Relaxed structures: Cmcm TiSi2(010) on Im-3m W(100)

4 cells of TiSi2(010) on 5 of W(100), with [001] along [02-1]; the film is strained by +0.3% and −0.9% in the plane and +0.2% along its normal. The learned potential PET-MAD placed the film on the substrate, for up to three pairs of terminations. DFT then relaxed up to 6 Å on each side of the interface, with the rest of the substrate held and the rest of the film rigid, and the same atoms of each slab alone.

The interface (32 Si, 16 Ti and 40 W atoms), relaxed in r2SCAN+rVV10:
88
Lattice="3.1589 6.3177 0 -6.3177 3.1589 0 0 0 38.4" pbc="T T F"
W -1.573 1.579 7.062
W -4.732 4.738 7.062
W -1.573 4.738 7.062
W 1.586 4.738 7.062
W -1.573 7.897 7.062
W -6.315 3.159 8.457
W -3.156 3.159 8.457
W 0.002 3.159 8.457
W -3.156 6.318 8.457
W 0.002 6.318 8.457
W -1.579 1.58 10.107
W -4.738 4.738 10.107
W -1.579 4.738 10.107
W 1.58 4.738 10.107
W -1.579 7.897 10.107
W 0 0 11.651
W -3.159 3.159 11.651
W 0 3.159 11.651
W -3.159 6.318 11.651
W 0 6.318 11.651
W -1.579 1.58 13.248
W -4.745 4.746 13.246
W -1.587 4.731 13.246
W 1.588 4.747 13.246
W -1.572 7.891 13.245
W -6.299 3.169 14.818
W -3.177 3.151 14.818
W -0.008 3.179 14.82
W -3.158 6.319 14.814
W 0.009 6.3 14.819
W -1.579 1.58 16.402
W -1.64 4.734 16.417
W 1.642 4.745 16.417
W -4.74 4.803 16.42
W -1.576 7.835 16.419
W -0.121 3.342 17.942
W 0.122 6.138 17.942
W -3.336 3.023 17.958
W -6.139 3.297 17.957
W -3.158 6.32 18.015
Si -1.578 1.581 19.177
Ti 0.868 2.292 20.022
Ti -2.291 4.033 20.013
Ti 2.297 5.449 20.015
Ti -0.858 7.188 20.028
Si -4.736 3.16 20.324
Si 0.003 4.74 20.407
Si -3.155 6.321 20.577
Si -0.848 3.001 21.89
Si 0.856 6.48 21.892
Si -3.936 4.692 22.069
Si -2.373 7.949 22.071
Ti 0.029 0.778 22.748
Ti -3.179 2.386 22.747
Ti 1.527 3.967 22.653
Ti -1.519 5.514 22.652
Si -1.576 1.583 24.7
Si 0.792 2.379 24.675
Si -4.733 3.161 24.708
Si -2.356 3.955 24.673
Si 0.004 4.741 24.673
Si 2.365 5.528 24.674
Si -3.154 6.32 24.675
Si -0.783 7.103 24.675
Ti -0.786 3.161 26.682
Ti -3.944 4.741 26.682
Ti 0.794 6.32 26.682
Ti -2.365 7.9 26.682
Si 0.005 0.792 27.302
Si -3.154 2.372 27.302
Si 1.584 3.951 27.302
Si -1.575 5.531 27.302
Si 0.794 2.371 28.929
Si -2.365 3.95 28.929
Si 2.373 5.53 28.929
Si -0.786 7.109 28.929
Ti -1.574 1.581 29.413
Ti -4.733 3.16 29.413
Ti 0.005 4.739 29.413
Ti -3.154 6.319 29.413
Si 0.005 0.792 31.444
Si -3.154 2.372 31.444
Si -0.78 3.161 31.433
Si 1.585 3.951 31.444
Si -3.938 4.74 31.433
Si -1.574 5.531 31.444
Si 0.8 6.32 31.433
Si -2.359 7.899 31.433

The strained slab of Cmcm TiSi2(010) alone (32 Si and 16 Ti atoms), relaxed in r2SCAN+rVV10:
48
Lattice="3.1589 6.3177 0 -6.3177 3.1589 0 0 0 25.6" pbc="T T F"
Si -1.574 1.587 6.852
Si -3.153 6.326 6.859
Ti 0.796 2.375 7.063
Ti -2.363 3.956 7.063
Ti 2.376 5.536 7.063
Ti -0.783 7.114 7.063
Si -4.732 3.166 7.452
Si 0.007 4.745 7.452
Si -0.838 3.057 8.945
Si -3.888 4.853 8.946
Si 0.85 6.434 8.945
Si -2.417 7.796 8.946
Ti 0.084 0.758 9.702
Ti -3.23 2.415 9.702
Ti 1.508 3.994 9.701
Ti -1.495 5.496 9.701
Si -1.573 1.586 11.69
Si 0.796 2.376 11.675
Si -4.732 3.166 11.708
Si -2.363 3.956 11.675
Si 0.006 4.745 11.708
Si 2.375 5.535 11.675
Si -3.153 6.324 11.69
Si -0.784 7.114 11.675
Ti -0.784 3.166 13.688
Ti -3.942 4.745 13.688
Ti 0.796 6.325 13.688
Ti -2.363 7.904 13.688
Si 0.007 0.797 14.308
Si -3.152 2.376 14.308
Si 1.586 3.956 14.308
Si -1.573 5.535 14.308
Si 0.796 2.375 15.934
Si -2.363 3.955 15.934
Si 2.375 5.534 15.934
Si -0.784 7.114 15.934
Ti -1.572 1.585 16.419
Ti -4.731 3.165 16.419
Ti 0.007 4.744 16.419
Ti -3.152 6.323 16.419
Si 0.007 0.797 18.449
Si -3.152 2.376 18.449
Si -0.778 3.165 18.438
Si 1.587 3.956 18.449
Si -3.936 4.745 18.438
Si -1.572 5.535 18.449
Si 0.802 6.324 18.438
Si -2.357 7.904 18.438

The interface (32 Si, 16 Ti and 40 W atoms), relaxed in r2SCAN+rVV10:
88
Lattice="3.1589 6.3177 0 -6.3177 3.1589 0 0 0 38.4" pbc="T T F"
W -1.573 1.579 6.884
W -4.732 4.738 6.884
W -1.573 4.738 6.884
W 1.586 4.738 6.884
W -1.573 7.897 6.884
W -6.315 3.159 8.279
W -3.156 3.159 8.279
W 0.002 3.159 8.279
W -3.156 6.318 8.279
W 0.002 6.318 8.279
W -1.579 1.58 9.93
W -4.738 4.738 9.93
W -1.579 4.738 9.93
W 1.58 4.738 9.93
W -1.579 7.897 9.93
W 0 0 11.473
W -3.159 3.159 11.473
W 0 3.159 11.473
W -3.159 6.318 11.473
W 0 6.318 11.473
W -1.583 1.579 13.075
W -4.735 4.74 13.075
W -1.579 4.735 13.075
W 1.579 4.739 13.062
W -1.58 7.902 13.075
W -0.008 0.008 14.642
W -3.159 3.16 14.618
W 0.007 3.153 14.641
W -3.153 6.326 14.641
W -0.007 6.311 14.641
W -1.607 1.59 16.245
W -4.712 4.731 16.246
W -1.588 4.714 16.249
W 1.579 4.74 16.239
W -1.573 7.924 16.248
W -3.16 3.159 17.744
W -0.107 0.113 17.788
W 0.104 3.051 17.787
W -0.109 6.217 17.788
W -3.053 6.423 17.788
Si 1.577 4.741 19.076
Si -0.003 1.583 19.795
Si -1.582 6.322 19.794
Si -3.163 3.163 20.202
Ti -0.783 3.999 20.258
Ti -3.995 5.545 20.262
Ti 0.829 7.099 20.262
Ti -2.384 8.645 20.259
Si -1.58 2.367 22.246
Si 0.781 3.181 22.239
Si -4.746 3.96 22.246
Si 0.015 5.538 22.237
Si 2.37 6.305 22.24
Si -3.182 7.107 22.237
Si -2.364 4.75 22.25
Si -0.802 7.895 22.25
Ti -0.004 1.584 24.242
Ti -3.163 3.164 24.244
Ti -1.584 6.323 24.242
Ti 1.575 4.743 24.264
Si -0.794 3.954 24.819
Si -3.953 5.533 24.819
Si 0.785 7.112 24.819
Si -2.374 8.692 24.819
Si -1.583 2.373 26.408
Si -4.741 3.953 26.408
Si -0.003 5.532 26.408
Si -3.162 7.112 26.408
Ti 0.788 3.163 26.976
Ti -2.371 4.742 26.976
Ti 2.367 6.322 26.976
Ti -0.792 7.901 26.976
Si -0.001 1.585 28.977
Si -3.16 3.164 28.977
Si -0.79 3.954 28.989
Si 1.578 4.744 28.977
Si -3.949 5.533 28.989
Si -1.58 6.323 28.977
Si 0.789 7.112 28.989
Si -2.37 8.692 28.989
Ti -1.584 2.371 30.947
Ti -4.743 3.95 30.947
Ti -0.005 5.53 30.947
Ti -3.164 7.109 30.947
Si 0.785 3.16 31.547
Si -2.374 4.74 31.547
Si 2.364 6.319 31.547
Si -0.795 7.898 31.547

The strained slab of Cmcm TiSi2(010) alone (32 Si and 16 Ti atoms), relaxed in r2SCAN+rVV10:
48
Lattice="3.1589 6.3177 0 -6.3177 3.1589 0 0 0 25.6" pbc="T T F"
Si -0.01 1.589 6.981
Si -3.169 3.168 6.981
Si 1.57 4.748 6.981
Si -1.589 6.327 6.981
Ti -0.799 3.958 7.432
Ti -3.958 5.538 7.432
Ti 0.78 7.117 7.432
Ti -2.379 8.697 7.432
Si -1.589 2.379 9.407
Si 0.78 3.168 9.406
Si -4.748 3.958 9.407
Si -2.379 4.748 9.406
Si -0.01 5.537 9.407
Si 2.36 6.327 9.407
Si -3.168 7.117 9.407
Si -0.799 7.907 9.406
Ti -0.01 1.589 11.412
Ti -3.169 3.169 11.412
Ti 1.569 4.748 11.412
Ti -1.59 6.327 11.412
Si -0.8 3.958 12.011
Si -3.959 5.538 12.011
Si 0.779 7.117 12.011
Si -2.38 8.697 12.011
Si -1.589 2.378 13.6
Si -4.747 3.958 13.6
Si -0.009 5.537 13.6
Si -3.168 7.117 13.6
Ti 0.782 3.168 14.169
Ti -2.377 4.747 14.169
Ti 2.361 6.327 14.169
Ti -0.798 7.906 14.169
Si -0.007 1.59 16.17
Si -3.166 3.169 16.17
Si -0.796 3.958 16.181
Si 1.572 4.749 16.17
Si -3.955 5.538 16.181
Si -1.586 6.328 16.17
Si 0.783 7.117 16.181
Si -2.376 8.697 16.181
Ti -1.59 2.376 18.139
Ti -4.749 3.955 18.139
Ti -0.011 5.534 18.139
Ti -3.17 7.114 18.139
Si 0.779 3.165 18.739
Si -2.38 4.745 18.739
Si 2.358 6.324 18.739
Si -0.801 7.903 18.739

The interface (32 Si, 16 Ti and 40 W atoms), relaxed in r2SCAN+rVV10:
88
Lattice="3.1589 6.3177 0 -6.3177 3.1589 0 0 0 38.4" pbc="T T F"
W -1.573 1.579 7.043
W -4.732 4.738 7.043
W -1.573 4.738 7.043
W 1.586 4.738 7.043
W -1.573 7.897 7.043
W -6.315 3.159 8.438
W -3.156 3.159 8.438
W 0.002 3.159 8.438
W -3.156 6.318 8.438
W 0.002 6.318 8.438
W -1.579 1.58 10.088
W -4.738 4.738 10.088
W -1.579 4.738 10.088
W 1.58 4.738 10.088
W -1.579 7.897 10.088
W 0 0 11.632
W -3.159 3.159 11.632
W 0 3.159 11.632
W -3.159 6.318 11.632
W 0 6.318 11.632
W -1.583 1.578 13.231
W -4.74 4.733 13.226
W -1.581 4.734 13.231
W 1.579 4.735 13.227
W -1.584 7.891 13.23
W -3.167 3.154 14.784
W 0.003 3.153 14.779
W -3.16 6.307 14.805
W -0.004 6.313 14.806
W 3.154 6.313 14.777
W -1.58 1.597 16.388
W -4.765 4.711 16.382
W -1.572 4.719 16.396
W 1.586 4.744 16.388
W -1.6 7.89 16.399
W -3.197 3.134 17.94
W 0.076 3.187 17.911
W 3.086 6.318 17.91
W -3.176 6.176 17.992
W 0.013 6.356 18.004
Si -1.812 7.79 19.225
Si -1.357 4.693 19.277
Si 1.411 5.859 20.005
Si -4.49 6.641 20.047
Si -2.742 1.857 20.08
Si -3.495 4.447 20.134
Si -0.402 2.54 20.238
Si -5.801 3.433 20.34
Ti -1.97 3.486 22.1
Ti -0.319 6.669 22.075
Ti -5.092 5.052 22.156
Ti -3.611 8.239 22.161
Si -2.7 5.875 22.608
Si -4.33 2.675 22.695
Si 0.358 4.29 22.673
Si -1.167 1.132 22.756
Si -3.522 4.29 24.244
Si -0.383 2.722 24.317
Si 1.181 5.861 24.288
Si -1.959 7.434 24.273
Ti -2.749 1.92 24.865
Ti -5.908 3.499 24.865
Ti -1.169 5.079 24.865
Ti -4.328 6.658 24.865
Si -1.169 1.129 26.849
Si -4.328 2.708 26.849
Si -1.959 3.499 26.849
Si 0.41 4.288 26.849
Si -5.118 5.079 26.849
Si -2.749 5.867 26.849
Si -0.379 6.658 26.849
Si -3.538 8.238 26.849
Ti -0.381 2.707 28.804
Ti -3.54 4.286 28.804
Ti 1.198 5.866 28.804
Ti -1.961 7.445 28.804
Si -2.751 1.919 29.491
Si -5.91 3.498 29.491
Si -1.171 5.078 29.491
Si -4.33 6.657 29.491
Si -1.962 3.5 31.233
Si -5.12 5.08 31.233
Si -0.382 6.659 31.233
Si -3.541 8.238 31.233
Ti -1.172 1.13 31.399
Ti -4.331 2.709 31.399
Ti 0.408 4.288 31.399
Ti -2.751 5.868 31.399

The strained slab of Cmcm TiSi2(010) alone (32 Si and 16 Ti atoms), relaxed in r2SCAN+rVV10:
48
Lattice="3.1589 6.3177 0 -6.3177 3.1589 0 0 0 25.6" pbc="T T F"
Si -2.789 1.867 7.032
Si -5.948 3.446 7.031
Si -1.209 5.026 7.032
Si -4.368 6.605 7.032
Si -0.419 2.658 7.067
Si -3.578 4.237 7.067
Si 1.159 5.814 7.067
Si -2 7.394 7.067
Ti -2 3.446 9.201
Ti -5.159 5.025 9.201
Ti -0.42 6.605 9.201
Ti -3.579 8.184 9.201
Si -1.21 1.077 9.649
Si -4.369 2.656 9.649
Si 0.369 4.236 9.649
Si -2.789 5.815 9.649
Si -0.42 2.656 11.282
Si -3.579 4.236 11.282
Si 1.159 5.815 11.282
Si -2 7.394 11.282
Ti -2.789 1.867 11.912
Ti -5.948 3.446 11.912
Ti -1.21 5.025 11.912
Ti -4.369 6.605 11.912
Si -1.21 1.076 13.896
Si -4.369 2.655 13.896
Si -1.999 3.446 13.896
Si 0.369 4.234 13.896
Si -5.158 5.026 13.896
Si -2.789 5.814 13.896
Si -0.42 6.605 13.896
Si -3.579 8.184 13.896
Ti -0.422 2.653 15.851
Ti -3.581 4.233 15.851
Ti 1.158 5.812 15.851
Ti -2.001 7.392 15.851
Si -2.791 1.866 16.538
Si -5.95 3.445 16.538
Si -1.212 5.025 16.538
Si -4.371 6.604 16.538
Si -2.002 3.447 18.28
Si -5.161 5.026 18.28
Si -0.423 6.606 18.28
Si -3.582 8.185 18.28
Ti -1.212 1.076 18.445
Ti -4.371 2.656 18.445
Ti 0.367 4.235 18.445
Ti -2.792 5.814 18.445
